Relaxed structures from a DFT study of an adatom of Ti on free-standing monolayer InSe

They can include metastable forms and reference structures, such as a clean host or a free molecule. Learned potentials proposed many of the starting structures, and made any amorphous part.

A slab (In72Se72Ti, charge -1, net moment 3 μB), relaxed in r2SCAN+rVV10:
145
Lattice="24.0428 0 0 -12.0214 20.8217 0 0 0 21" pbc="T T F"
Se -9.903 19.613 7.227
Se 4.005 2.313 7.415
Se 8.031 2.315 7.444
Se 0.044 2.374 7.388
Se 1.993 5.817 7.409
Se 6.017 5.778 7.425
Se -0.003 9.27 7.445
Se 4.012 9.269 7.432
Se -7.998 16.175 7.423
Se -3.987 16.189 7.437
Se -5.975 19.662 7.418
Se 10.007 19.65 7.363
Se 12.049 2.313 7.471
Se 16.069 2.317 7.501
Se -1.998 5.773 7.509
Se 10.029 5.782 7.452
Se 14.037 5.779 7.474
Se 18.043 5.765 7.49
Se 12.028 9.249 7.461
Se 16.035 9.244 7.472
Se -4.005 9.255 7.458
Se 8.019 9.253 7.452
Se -6.008 12.72 7.454
Se -1.998 12.726 7.458
Se 2.013 12.735 7.458
Se 6.018 12.733 7.456
Se 10.022 12.721 7.452
Se 14.023 12.723 7.454
Se 0.017 16.2 7.463
Se 4.023 16.202 7.47
Se 8.04 16.211 7.531
Se 11.999 16.208 7.485
Se -1.978 19.667 7.452
Se 2.029 19.669 7.473
Se 6.039 19.671 7.517
Se 20.125 2.304 7.592
In -11.896 20.781 8.557
In 8.022 -0.001 8.715
In 5.989 3.455 8.7
In 10.023 3.466 8.728
In -3.994 6.946 8.749
In 3.995 6.934 8.689
In 8.005 6.929 8.715
In 12.024 6.936 8.737
In 0.025 6.954 8.737
In -6.001 10.413 8.737
In -1.997 10.41 8.734
In 2.008 10.409 8.719
In 6.007 10.41 8.722
In 10.018 10.41 8.73
In 14.028 10.414 8.735
In -8.013 13.887 8.724
In -4.004 13.885 8.725
In 0.006 13.883 8.732
In 4.017 13.885 8.739
In 8.024 13.871 8.745
In 12.02 13.887 8.733
In -9.993 17.406 8.662
In -6.003 17.355 8.695
In -1.998 17.354 8.725
In 2.019 17.353 8.746
In -8.027 20.81 8.66
In 0.016 20.818 8.741
In -1.859 3.463 8.829
In 2.023 3.499 8.796
In 14.047 3.468 8.755
In 18.089 3.455 8.768
In 16.039 6.932 8.754
In 6.014 17.351 8.779
In 10.041 17.438 8.778
In 4.026 20.82 8.769
In 8.1 20.77 8.783
In -0.029 0.427 11.29
In -10.054 17.464 11.449
In 7.99 0.002 11.499
In 5.953 3.455 11.484
In 10.005 3.462 11.512
In 14.032 3.467 11.54
In 0.016 6.92 11.524
In 3.965 6.88 11.469
In 7.995 6.923 11.499
In 12.016 6.936 11.52
In 16.033 6.936 11.539
In -4.009 6.961 11.524
In -6.014 10.433 11.52
In -2 10.404 11.521
In 2.002 10.396 11.505
In 5.989 10.384 11.506
In 10.013 10.408 11.515
In 14.022 10.42 11.519
In -8.035 13.919 11.507
In -4.013 13.889 11.509
In -0.001 13.879 11.517
In 4.008 13.877 11.525
In 8.007 13.851 11.523
In 12.011 13.896 11.514
In 2.006 17.35 11.532
In -6.025 17.36 11.479
In -2.014 17.355 11.51
In -8.08 20.813 11.456
In -0.004 20.816 11.525
In 4.018 20.817 11.547
In 18.043 3.471 11.553
In 6.009 17.348 11.56
In 10.007 17.446 11.594
In 8.163 20.733 11.585
In 1.741 3.172 11.66
In -1.793 3.425 11.656
Se 2.001 5.693 12.72
Se -8.057 16.248 12.739
Se -6.045 19.667 12.742
Se -10.16 19.774 12.665
Se 4.003 2.271 12.78
Se 7.992 2.316 12.765
Se 12.017 2.312 12.795
Se 16.037 2.315 12.826
Se -2.028 5.834 12.797
Se 5.993 5.77 12.761
Se 10.008 5.78 12.783
Se 14.019 5.786 12.807
Se 18.039 5.785 12.821
Se 3.993 9.21 12.762
Se 8.008 9.24 12.775
Se -4.02 9.28 12.801
Se 0.005 9.253 12.791
Se 12.02 9.252 12.79
Se 16.028 9.261 12.794
Se -2.011 12.728 12.785
Se 2 12.714 12.785
Se 5.999 12.694 12.794
Se 10.023 12.714 12.8
Se 14.02 12.736 12.787
Se -6.03 12.753 12.784
Se -4.024 16.203 12.775
Se -0.011 16.195 12.789
Se 3.995 16.182 12.818
Se 8.01 16.15 12.792
Se 12.041 16.22 12.755
Se -2.021 19.668 12.784
Se 1.997 19.663 12.809
Se 6.019 19.674 12.8
Se 19.99 2.31 13.024
Ti 22.244 1.09 13.31
Se 9.804 19.43 13.356
Se -0.091 2.82 13.773

A slab (In72Se72Ti, charge -1, net moment 1 μB), relaxed in HSE06:
145
Lattice="24.2335 0 0 -12.1167 20.9868 0 0 0 21" pbc="T T F"
Se 0.013 2.442 6.871
Se -7.975 16.279 6.869
Se 12.102 16.294 6.879
Se 10.066 19.823 6.88
Se 16.128 2.33 7.041
Se 20.181 2.334 7.005
Se 2.037 5.838 7.032
Se 14.108 5.813 7.047
Se 18.16 5.826 7.01
Se -2.021 5.874 6.977
Se -4.029 9.333 6.984
Se 0.019 9.343 7.014
Se 4.054 9.323 7.045
Se 12.101 9.304 7.04
Se 16.145 9.316 7.009
Se -6.021 12.801 6.977
Se -1.996 12.834 7.014
Se 2.037 12.835 7.032
Se 6.066 12.82 7.03
Se 10.105 12.808 7.042
Se 14.132 12.813 7.004
Se -4.022 16.334 7.031
Se 0.003 16.338 7.045
Se 4.038 16.332 7.03
Se 8.062 16.314 6.978
Se -10.116 19.809 6.993
Se 6.049 19.836 7.043
Se 8.028 2.303 7.11
Se 12.076 2.322 7.085
Se 6.038 5.776 7.095
Se 10.068 5.799 7.085
Se 8.075 9.3 7.066
Se -2.076 19.831 7.095
Se 1.995 19.833 7.066
Se 3.996 2.195 7.248
Se -6.198 19.853 7.248
In -0.045 0.086 8.138
In -10.046 17.404 8.137
In 10.126 17.506 8.147
In -1.991 3.517 8.195
In -4.041 7.006 8.242
In -6.05 10.486 8.242
In -8.046 14.006 8.194
In 12.131 14.042 8.23
In 8.129 20.974 8.23
In 16.144 0.004 8.305
In 1.977 3.503 8.316
In 14.109 3.485 8.31
In 18.168 3.495 8.267
In 0.009 7.001 8.259
In 4.034 6.99 8.316
In 8.046 6.966 8.335
In 12.092 6.979 8.31
In 16.142 6.988 8.272
In -2.014 10.497 8.254
In 2.033 10.499 8.282
In 6.063 10.494 8.3
In 10.095 10.481 8.305
In 14.13 10.489 8.266
In -4.03 13.996 8.258
In 0.012 14 8.282
In 4.054 14 8.284
In 8.086 14.002 8.267
In -6.075 17.449 8.315
In -2.027 17.488 8.316
In 2.022 17.492 8.3
In 6.071 17.49 8.267
In -0.042 20.974 8.335
In 6.007 3.447 8.398
In 10.042 3.466 8.35
In -4.108 20.968 8.398
In -8.292 20.864 8.666
In 0.289 0.23 10.914
In 10.126 17.503 10.947
In -9.756 17.624 10.913
In 20.309 0.032 11.041
In -2.012 3.56 10.991
In -4.047 7.015 11.038
In -6.045 10.475 11.037
In -8.019 13.966 10.99
In 12.203 14.075 11.04
In 16.186 0.003 11.103
In 2.001 3.53 11.124
In 14.115 3.484 11.109
In 18.173 3.494 11.064
In 0.003 7.015 11.06
In 4.04 7.004 11.115
In 8.048 6.976 11.135
In 12.095 6.984 11.109
In 16.144 6.988 11.07
In -2.012 10.497 11.054
In 2.038 10.507 11.081
In 6.075 10.509 11.098
In 10.115 10.517 11.103
In 14.132 10.493 11.063
In -4.02 13.984 11.059
In 0.021 14 11.081
In 4.072 14.01 11.084
In 8.114 14.017 11.064
In -6.04 17.457 11.123
In -2.011 17.486 11.115
In 2.042 17.495 11.098
In 6.099 17.505 11.064
In -0.031 20.97 11.135
In 5.961 3.412 11.192
In 10.035 3.461 11.151
In -4.16 20.944 11.192
In -8.754 20.597 11.561
Se 12.199 16.505 12.247
Se 10.297 19.802 12.244
Se 16.163 2.339 12.347
Se 20.228 2.354 12.282
Se -0.083 2.451 12.33
Se 14.133 5.827 12.346
Se 18.178 5.833 12.306
Se -2.041 5.873 12.292
Se -4.033 9.33 12.308
Se 0.006 9.349 12.316
Se 12.127 9.33 12.346
Se 16.16 9.328 12.306
Se -6.031 12.784 12.291
Se -1.998 12.819 12.316
Se 2.049 12.842 12.332
Se 14.173 12.843 12.282
Se 6.1 12.853 12.334
Se 10.165 12.892 12.301
Se -8.016 16.191 12.327
Se 4.084 16.344 12.335
Se 8.139 16.358 12.289
Se 6.151 19.845 12.301
Se 3.921 2.267 12.376
Se 8.035 2.306 12.434
Se 12.102 2.324 12.376
Se 6.03 5.815 12.386
Se 10.084 5.82 12.376
Se 2.002 5.885 12.357
Se 8.093 9.344 12.353
Se 4.054 9.355 12.351
Se -4 16.28 12.356
Se 0.031 16.321 12.35
Se -6.174 19.752 12.373
Se -2.046 19.803 12.386
Se 2.043 19.824 12.353
Ti 13.021 19.177 12.72
Se -9.63 20.093 14.131

A slab (In72Se72Ti, charge -1, net moment 3 μB), relaxed in HSE06:
145
Lattice="24.2335 0 0 -12.1167 20.9868 0 0 0 21" pbc="T T F"
Se -9.959 19.759 7.232
Se 0.037 2.392 7.427
Se -8.055 16.3 7.445
Se -6.015 19.817 7.447
Se 10.083 19.803 7.409
Se 4.036 2.335 7.463
Se 8.094 2.337 7.48
Se 12.148 2.334 7.506
Se 16.201 2.335 7.543
Se 6.064 5.824 7.463
Se 10.109 5.828 7.486
Se 14.151 5.823 7.512
Se 18.188 5.805 7.528
Se 2.008 5.87 7.457
Se -4.034 9.327 7.489
Se -0.004 9.34 7.483
Se 4.043 9.343 7.465
Se 8.082 9.326 7.483
Se 12.123 9.321 7.49
Se 16.162 9.313 7.504
Se -6.052 12.819 7.476
Se -2.012 12.826 7.488
Se 2.028 12.835 7.488
Se 6.063 12.833 7.485
Se 10.1 12.823 7.482
Se 14.133 12.822 7.481
Se -4.015 16.317 7.465
Se 0.019 16.329 7.494
Se 4.056 16.333 7.508
Se 12.092 16.337 7.513
Se -1.991 19.824 7.48
Se 2.048 19.826 7.509
Se -2.011 5.803 7.582
Se 8.098 16.338 7.564
Se 6.098 19.834 7.578
Se 20.297 2.318 7.682
In -11.962 20.931 8.564
In 8.09 0 8.725
In 6.037 3.485 8.722
In 10.104 3.495 8.741
In 4.028 6.992 8.709
In 8.068 6.984 8.727
In 12.119 6.992 8.748
In -6.048 10.496 8.742
In -2.012 10.493 8.748
In 2.024 10.492 8.731
In 6.054 10.493 8.731
In 10.097 10.493 8.737
In 14.138 10.496 8.742
In -8.073 13.995 8.725
In -4.035 13.994 8.73
In 0.007 13.993 8.741
In 4.048 13.993 8.747
In 12.116 13.998 8.74
In -10.067 17.542 8.659
In -6.047 17.492 8.7
In -2.012 17.493 8.733
In -8.086 20.971 8.669
In 16.173 -0.001 8.79
In 2.027 3.524 8.825
In 14.16 3.496 8.773
In 18.229 3.485 8.794
In -4.031 7.005 8.767
In 0.029 7.013 8.768
In 16.169 6.986 8.769
In 8.085 13.979 8.753
In 2.034 17.491 8.759
In 6.063 17.486 8.8
In 10.118 17.568 8.789
In 8.18 20.925 8.829
In 0.016 20.984 8.751
In -1.851 3.476 8.884
In 0.045 0.433 11.31
In 8.058 0.003 11.522
In 6.008 3.484 11.52
In 10.088 3.492 11.539
In 3.999 6.943 11.503
In 8.059 6.98 11.526
In 12.11 6.994 11.546
In -6.066 10.527 11.539
In -2.016 10.493 11.549
In 2.019 10.483 11.532
In 6.038 10.469 11.529
In 10.093 10.492 11.537
In 14.131 10.504 11.54
In -8.094 14.027 11.521
In -4.045 14.001 11.528
In -0.002 13.99 11.539
In 4.036 13.98 11.547
In 8.067 13.958 11.545
In 12.107 14.008 11.535
In -6.07 17.499 11.498
In -2.03 17.494 11.532
In -10.118 17.592 11.462
In -8.131 20.979 11.481
In -0.014 20.983 11.549
In 14.144 3.497 11.573
In 18.168 3.515 11.59
In -4.056 7.05 11.552
In 0.023 6.989 11.568
In 16.159 6.995 11.569
In 2.015 17.486 11.56
In 6.042 17.471 11.596
In 10.087 17.568 11.616
In 8.145 20.845 11.637
In 4.019 20.98 11.581
In 1.771 3.189 11.71
In -1.792 3.517 11.718
Se 2.025 5.754 12.734
Se -8.111 16.366 12.736
Se -6.08 19.819 12.744
Se -10.196 19.9 12.678
Se 4.057 2.28 12.8
Se 8.066 2.333 12.772
Se 12.114 2.33 12.801
Se 16.164 2.332 12.845
Se 6.045 5.82 12.77
Se 10.089 5.828 12.788
Se 14.13 5.836 12.814
Se 18.182 5.841 12.839
Se -2.066 5.943 12.818
Se 0.006 9.344 12.804
Se 4.028 9.294 12.77
Se 8.073 9.317 12.777
Se 12.116 9.329 12.793
Se 16.155 9.341 12.795
Se -4.062 9.38 12.811
Se -2.028 12.836 12.788
Se 2.013 12.818 12.79
Se 6.045 12.795 12.797
Se 10.103 12.817 12.798
Se 14.133 12.839 12.784
Se -6.077 12.859 12.784
Se -4.054 16.332 12.774
Se -0.015 16.323 12.793
Se 4.013 16.299 12.825
Se 8.069 16.272 12.796
Se 12.144 16.351 12.754
Se -2.038 19.822 12.788
Se 1.99 19.816 12.82
Se 5.998 19.805 12.839
Se 20.206 2.283 12.938
Se 9.771 19.572 13.335
Ti 22.51 1.071 13.366
Se -0.129 2.991 13.768

A slab (In72Se72Ti, charge -2, net moment 4 μB), relaxed in r2SCAN+rVV10:
145
Lattice="24.0428 0 0 -12.0214 20.8217 0 0 0 21" pbc="T T F"
Se -1.986 5.852 7.125
Se 7.959 16.167 7.117
Se 16.001 2.288 7.217
Se 19.999 2.263 7.165
Se 2.007 5.787 7.234
Se 14.019 5.772 7.243
Se 18.031 5.805 7.192
Se 8.011 9.243 7.247
Se 12.019 9.246 7.237
Se -3.999 9.261 7.249
Se 16.033 9.253 7.23
Se 6.013 12.716 7.25
Se 10.021 12.725 7.237
Se 14.044 12.708 7.241
Se 12.078 16.174 7.179
Se 6.014 19.646 7.217
Se 0.048 2.179 7.304
Se 4.009 2.275 7.282
Se 7.997 2.299 7.282
Se 12.001 2.304 7.256
Se 6.002 5.763 7.279
Se 10.007 5.77 7.257
Se 0.013 9.262 7.262
Se 4.016 9.253 7.262
Se -6 12.725 7.259
Se -1.999 12.738 7.26
Se 2.004 12.726 7.255
Se -8.021 16.199 7.299
Se -4.017 16.203 7.286
Se -0.005 16.201 7.27
Se 4.001 16.194 7.262
Se 9.993 19.632 7.304
Se -6.059 19.662 7.321
Se -2.03 19.663 7.28
Se 1.991 19.664 7.268
Se -10.124 19.663 7.413
In -2.006 3.471 8.249
In 18.037 3.46 8.418
In 1.994 3.46 8.501
In 10.005 3.46 8.542
In 14.022 3.451 8.514
In -3.992 6.922 8.478
In -0.003 6.93 8.505
In 3.999 6.939 8.534
In 8.01 6.938 8.534
In 12.016 6.936 8.517
In 16.033 6.937 8.495
In -1.997 10.421 8.524
In 2.017 10.419 8.536
In 6.023 10.419 8.532
In 10.018 10.42 8.51
In 14.025 10.405 8.511
In 18.03 10.408 8.519
In -4.006 13.884 8.545
In 0.009 13.887 8.539
In 4.018 13.883 8.525
In 8.02 13.934 8.492
In 12.033 13.906 8.495
In 16.028 13.875 8.538
In 9.991 17.238 8.503
In 2.011 17.35 8.542
In 6.049 17.351 8.505
In -0.011 20.814 8.54
In 4.047 20.791 8.508
In 5.991 3.446 8.562
In -6.028 17.343 8.581
In -2.006 17.35 8.555
In 13.985 17.32 8.603
In -8.089 20.795 8.604
In -4.037 20.809 8.567
In 8.007 20.78 8.668
In 11.873 20.733 8.846
In -1.96 3.516 10.998
In 17.925 3.552 11.201
In 10.005 3.463 11.33
In 14.014 3.457 11.303
In 2.069 3.572 11.284
In -3.99 6.91 11.28
In 0.002 6.932 11.308
In 8.014 6.947 11.322
In 12.014 6.941 11.305
In 4.028 6.981 11.324
In 16.018 6.954 11.284
In -6 10.39 11.307
In -1.992 10.417 11.309
In 2.02 10.424 11.324
In 10.018 10.426 11.296
In 14.028 10.403 11.297
In 6.048 10.461 11.318
In -7.996 13.846 11.326
In -3.996 13.88 11.334
In 0.023 13.889 11.329
In 4.034 13.892 11.311
In 12.039 13.894 11.283
In 8.081 14.013 11.283
In -1.988 17.349 11.343
In 2.039 17.36 11.328
In 6.076 17.377 11.31
In 10.179 17.612 11.273
In 0.003 20.814 11.326
In 4.083 20.809 11.296
In 5.99 3.452 11.352
In -6.013 17.342 11.368
In 14.037 17.278 11.403
In -8.112 20.798 11.388
In -4.031 20.808 11.354
In 8.336 20.429 11.582
In 11.614 20.128 11.679
Se 0.009 2.259 12.315
Se 20.03 2.341 12.284
Se -1.997 5.688 12.545
Se 8.143 16.32 12.55
Se 3.967 2.327 12.632
Se 8.007 2.311 12.621
Se 12.018 2.314 12.599
Se 16.041 2.322 12.563
Se 2.018 5.842 12.617
Se 6.01 5.789 12.6
Se 10.018 5.784 12.594
Se 14.028 5.781 12.566
Se 18.027 5.804 12.562
Se -3.986 9.219 12.565
Se 0.006 9.246 12.581
Se 16.03 9.244 12.58
Se 4.04 9.294 12.596
Se 8.027 9.261 12.592
Se 12.02 9.254 12.574
Se -5.983 12.687 12.6
Se -1.983 12.72 12.6
Se 2.027 12.732 12.601
Se 10.025 12.737 12.55
Se 14.032 12.692 12.579
Se 6.075 12.786 12.562
Se -7.967 16.123 12.645
Se 12.024 16.12 12.628
Se -3.985 16.186 12.621
Se 0.029 16.2 12.607
Se 4.051 16.199 12.576
Se -6.037 19.666 12.628
Se -2.002 19.665 12.614
Se 2.03 19.687 12.576
Se -10 19.561 12.724
Se 5.985 19.641 12.665
Ti 22.053 2.218 13.883
Se 10.032 20.591 13.878

A slab (In72Se72Ti, charge -2), relaxed in HSE06:
145
Lattice="24.2335 0 0 -12.1167 20.9868 0 0 0 21" pbc="T T F"
Se 0.016 2.433 6.938
Se -7.982 16.284 6.939
Se 12.086 16.305 6.94
Se 10.067 19.801 6.937
Se -10.093 19.823 7.022
Se 16.129 2.333 7.116
Se 20.186 2.36 7.053
Se 2.044 5.837 7.105
Se 14.115 5.817 7.132
Se 18.167 5.832 7.087
Se -2.015 5.877 7.052
Se -4.025 9.335 7.072
Se 0.023 9.345 7.092
Se 4.055 9.318 7.133
Se 12.106 9.304 7.118
Se 16.154 9.319 7.088
Se -6.015 12.804 7.054
Se -1.992 12.835 7.092
Se 2.036 12.834 7.116
Se 6.064 12.819 7.113
Se 10.077 12.795 7.096
Se 14.156 12.803 7.056
Se -4.02 16.339 7.105
Se 0.001 16.34 7.133
Se 4.037 16.329 7.112
Se 8.092 16.33 7.108
Se 1.99 19.833 7.15
Se 6.022 19.817 7.093
Se 8.036 2.307 7.198
Se 12.078 2.323 7.173
Se 6.041 5.769 7.184
Se 10.071 5.8 7.174
Se 8.075 9.295 7.151
Se -2.08 19.834 7.183
Se 4.006 2.189 7.338
Se -6.197 19.861 7.338
In 24.182 0.069 8.127
In 14.172 17.409 8.128
In -2 3.523 8.263
In 18.17 3.5 8.339
In -4.038 7.005 8.326
In 0.011 7.006 8.334
In -6.049 10.488 8.327
In -2.008 10.499 8.338
In 14.136 10.487 8.341
In -8.045 13.995 8.265
In -4.023 13.995 8.335
In 12.126 14.015 8.261
In 10.151 17.52 8.28
In 8.103 20.982 8.258
In 16.145 0.006 8.38
In 1.979 3.51 8.377
In 10.056 3.473 8.442
In 14.116 3.489 8.394
In 4.038 6.989 8.403
In 8.052 6.967 8.425
In 12.1 6.982 8.395
In 16.151 6.992 8.356
In 2.034 10.5 8.368
In 6.066 10.494 8.387
In 10.098 10.48 8.382
In 0.014 13.999 8.368
In 4.053 13.998 8.371
In 8.084 13.991 8.353
In -6.067 17.446 8.377
In -2.024 17.49 8.402
In 2.025 17.494 8.386
In 6.061 17.493 8.351
In -0.037 20.977 8.424
In 6.023 3.451 8.482
In -4.096 20.978 8.481
In -8.291 20.863 8.709
In 0.213 0.076 10.895
In -9.923 17.635 10.896
In 20.348 0.041 11.089
In -1.992 3.521 11.065
In 18.183 3.505 11.143
In -4.035 7.004 11.128
In 0.009 7.01 11.14
In -6.048 10.491 11.129
In -2.009 10.499 11.142
In 14.147 10.496 11.146
In -8.044 14.003 11.067
In -4.021 13.99 11.141
In 12.23 14.104 11.092
In 10.133 17.51 11.109
In 16.197 0.005 11.185
In 1.989 3.518 11.181
In 10.055 3.473 11.249
In 14.129 3.489 11.198
In 4.037 6.995 11.206
In 8.056 6.983 11.232
In 12.106 6.992 11.199
In 16.158 6.997 11.163
In 2.038 10.505 11.172
In 6.077 10.508 11.191
In 10.123 10.526 11.187
In 0.02 14 11.172
In 4.074 14.011 11.178
In 8.119 14.008 11.152
In -6.055 17.451 11.181
In -2.02 17.486 11.206
In 2.043 17.496 11.19
In 6.094 17.516 11.151
In -0.021 20.973 11.232
In 5.995 3.427 11.277
In -4.131 20.965 11.277
In -8.599 20.684 11.629
Se -0.046 2.314 12.337
Se -8.115 16.292 12.339
Se 16.18 2.34 12.427
Se 20.24 2.351 12.354
Se -2.019 5.833 12.366
Se 1.998 5.85 12.438
Se 14.144 5.833 12.434
Se 18.192 5.836 12.4
Se -4.031 9.33 12.389
Se 0.006 9.339 12.404
Se 4.052 9.344 12.439
Se 12.137 9.343 12.429
Se 16.171 9.337 12.401
Se 8.099 9.352 12.445
Se -6.054 12.824 12.367
Se -2.006 12.823 12.404
Se 2.047 12.84 12.423
Se 6.106 12.852 12.429
Se 10.198 12.916 12.366
Se 14.176 12.855 12.357
Se -4.031 16.293 12.439
Se 0.022 16.325 12.439
Se 4.087 16.35 12.428
Se 8.131 16.354 12.388
Se 2.052 19.825 12.443
Se 6.188 19.862 12.363
Se 3.927 2.271 12.458
Se 8.045 2.311 12.534
Se 12.114 2.327 12.471
Se 6.028 5.81 12.481
Se 10.093 5.828 12.471
Se 12.196 16.542 12.505
Se -6.166 19.753 12.459
Se -2.051 19.803 12.48
Se 10.326 19.781 12.504
Ti 12.862 19.085 12.733
Se -9.742 20.026 14.063

A slab (In72Se72Ti, charge +2, net moment 2 μB), relaxed in HSE06:
145
Lattice="24.2335 0 0 -12.1167 20.9868 0 0 0 21" pbc="T T F"
Se 0.031 2.348 7.227
Se 20.17 2.348 7.221
Se 10.101 19.789 7.22
Se 4.066 2.331 7.332
Se 12.111 2.333 7.345
Se 16.132 2.332 7.32
Se 2.036 5.849 7.329
Se 14.129 5.834 7.345
Se -2.016 5.89 7.255
Se 18.164 5.851 7.32
Se -4.041 9.345 7.325
Se 0.007 9.344 7.327
Se 4.045 9.329 7.348
Se 16.153 9.331 7.342
Se -6.056 12.826 7.337
Se -2.017 12.831 7.334
Se 2.021 12.824 7.339
Se 6.059 12.817 7.344
Se 10.099 12.815 7.345
Se 14.14 12.819 7.343
Se -8.061 16.31 7.33
Se -4.032 16.321 7.337
Se -0.004 16.32 7.335
Se 4.027 16.309 7.325
Se 8.068 16.3 7.32
Se 12.133 16.3 7.323
Se -10.04 19.79 7.261
Se -6.038 19.816 7.333
Se -2.019 19.82 7.341
Se 2.002 19.815 7.326
Se 6.007 19.79 7.252
Se 8.084 2.333 7.35
Se 6.068 5.832 7.352
Se 10.098 5.83 7.354
Se 8.081 9.324 7.353
Se 12.116 9.325 7.35
In -2.018 3.532 8.379
In -12.085 20.969 8.38
In 8.051 20.969 8.376
In 2.036 3.505 8.507
In 18.162 3.506 8.496
In 10.099 17.471 8.496
In 8.09 0 8.601
In 12.108 0 8.596
In 6.084 3.509 8.605
In 10.099 3.503 8.608
In 14.114 3.508 8.595
In -4.042 7.021 8.555
In 0.007 7.021 8.559
In 4.063 7.009 8.603
In 8.088 6.999 8.613
In 12.11 7 8.609
In 16.136 7.01 8.594
In -6.062 10.501 8.592
In -2.017 10.507 8.584
In 2.027 10.501 8.597
In 6.066 10.489 8.606
In 10.099 10.483 8.608
In 14.133 10.489 8.603
In -8.071 13.981 8.595
In -4.035 13.992 8.594
In 0 13.992 8.594
In 4.036 13.981 8.594
In 8.078 13.964 8.595
In 12.121 13.964 8.596
In -10.075 17.47 8.56
In -6.044 17.481 8.59
In -2.017 17.487 8.596
In 2.01 17.482 8.584
In 6.041 17.471 8.554
In -8.051 20.977 8.565
In 4.017 20.978 8.554
In -2.018 3.613 11.166
In -12.012 20.928 11.167
In 7.979 20.928 11.163
In 2.193 3.595 11.317
In 18.003 3.598 11.305
In 10.1 17.287 11.306
In 8.089 -0.002 11.402
In 12.11 -0.001 11.396
In 6.099 3.511 11.409
In 10.099 3.503 11.41
In 14.1 3.51 11.399
In -4.049 7.022 11.357
In 0.014 7.022 11.361
In 4.072 7.022 11.406
In 8.089 7 11.415
In 12.11 7 11.411
In 16.127 7.022 11.398
In -6.06 10.501 11.393
In -2.018 10.503 11.384
In 2.025 10.501 11.397
In 6.066 10.49 11.408
In 10.099 10.482 11.411
In 14.133 10.49 11.405
In 12.127 13.95 11.399
In -8.07 13.983 11.396
In -4.035 13.991 11.395
In 0 13.992 11.395
In 4.036 13.983 11.395
In 8.072 13.95 11.399
In -10.077 17.465 11.362
In -6.047 17.483 11.39
In -2.017 17.486 11.397
In 2.013 17.483 11.385
In 6.043 17.465 11.355
In -8.046 20.982 11.367
In 4.012 20.983 11.356
Se -0.061 2.295 12.494
Se 20.259 2.294 12.492
Se 10.098 19.891 12.49
Se 16.158 2.323 12.64
Se -2.019 5.803 12.592
Se 2.014 5.834 12.647
Se 18.183 5.833 12.64
Se -4.035 9.318 12.639
Se -0.002 9.319 12.643
Se -8.082 16.328 12.645
Se 4.048 16.33 12.64
Se 8.073 16.326 12.639
Se 12.124 16.324 12.642
Se -10.12 19.832 12.597
Se -6.065 19.821 12.649
Se 2.032 19.822 12.64
Se 6.084 19.833 12.589
Se 4.041 2.323 12.65
Se 8.084 2.326 12.67
Se 12.117 2.325 12.666
Se 6.062 5.831 12.672
Se 10.101 5.828 12.673
Se 14.138 5.829 12.664
Se 4.037 9.334 12.668
Se 8.079 9.329 12.672
Se 12.121 9.328 12.67
Se 16.161 9.332 12.662
Se -6.054 12.825 12.655
Se -2.017 12.821 12.651
Se 2.02 12.827 12.656
Se 6.054 12.826 12.664
Se 10.099 12.824 12.665
Se 14.144 12.824 12.664
Se -4.038 16.322 12.654
Se 0.006 16.324 12.652
Se -2.016 19.817 12.659
Ti 22.215 1.162 13.78
